Relaxed structures: In0.5Al0.5P/GaP0.5625Sb0.4375 on GaAs(001)

Each layer is strained to the substrate's lattice, and an alloy is one quasirandom cell.

A superlattice of the two layers (Al12Ga24In12P39Sb9), relaxed in r2SCAN:
96
Lattice="7.9917 0 0 0 7.9917 0 0 0 34.4047" pbc="T T T"
Al 4.023 0.123 0.637
Al 0.008 4 0.57
In 7.963 7.974 0.554
Al 3.99 3.898 0.664
P 1.978 3.973 1.907
P 6.012 4.072 1.944
P 2.089 0.028 1.973
P 5.899 7.926 2.066
Al 5.961 5.962 3.42
In 2.01 2.024 3.514
In 5.99 2.04 3.495
In 2.04 5.973 3.46
P 7.877 5.996 4.814
P 4.123 5.883 4.931
P -0.001 1.995 5.007
P 4.005 2.105 5.07
Al 4.032 4.034 6.428
In 7.955 4.052 6.448
In 4.035 7.952 6.432
In 7.95 7.935 6.452
P 2.113 4.118 7.816
P 5.875 4.005 7.931
P 2.003 7.882 7.935
P 5.986 7.991 8.049
In 2.039 2.038 9.3
Al 5.959 2.031 9.301
Al 2.037 5.963 9.295
Al 5.96 5.967 9.297
P 7.989 5.878 10.553
P 7.88 2.109 10.668
P 4.004 5.996 10.677
P 4.117 1.996 10.795
Al 7.946 4.032 12.039
In 7.957 7.954 12.036
Al 4.041 4.035 12.051
Al 4.032 7.953 12.073
P 1.997 4.009 13.26
P 5.992 4.12 13.446
P 2.094 7.983 13.411
P 5.898 7.868 13.537
In 5.964 2.017 14.903
In 2.037 2.059 14.859
In 2.009 5.935 14.897
Al 5.979 5.971 14.963
P 0.023 2.03 16.375
P 4.066 5.946 16.397
P 7.917 5.962 16.361
P 3.981 2.034 16.473
Ga 0.09 0.017 17.616
Ga 7.976 3.976 17.749
Ga 3.889 7.969 17.679
Ga 4.016 4.008 17.817
P 1.965 0.001 19.049
P 1.973 3.995 19.075
Sb 6.012 0.004 19.163
P 6.026 3.966 19.175
Ga 1.984 2.004 20.432
Ga 1.905 5.993 20.365
Ga 6.146 5.848 20.589
Ga 5.996 2.113 20.666
P 0.074 2.018 21.883
P 3.909 2.026 21.89
P 0.106 5.968 21.898
Sb 3.948 5.981 21.969
Ga 0.123 0.007 23.212
Ga 0.148 3.985 23.24
Ga 3.849 0.183 23.376
Ga 3.825 3.826 23.404
P 1.935 0.052 24.761
Sb 6.034 0.068 24.789
P 1.933 3.943 24.773
Sb 6.03 3.938 24.798
Ga 1.972 5.976 26.023
Ga 1.868 2.018 26.188
Ga 5.967 6.006 26.326
Ga 6.189 1.996 26.5
P 0.124 2.031 27.813
Sb 3.941 2 27.798
Sb 0.072 5.981 27.8
Sb 3.879 5.968 27.808
Ga 0.171 0.165 29.23
Ga 0.055 3.851 29.343
Ga 3.791 7.99 29.405
Ga 3.969 3.971 29.474
Sb 6.033 0.029 30.711
P 6.037 3.919 30.707
P 1.919 0.055 30.817
P 1.972 3.943 30.778
Ga 1.862 5.973 32.037
Ga 6.156 5.826 32.083
Ga 1.996 2.027 32.229
Ga 5.984 2.115 32.261
P 0.022 5.869 33.511
Sb 3.997 5.987 33.517
P 3.998 2.03 33.618
P 7.984 2.107 33.559
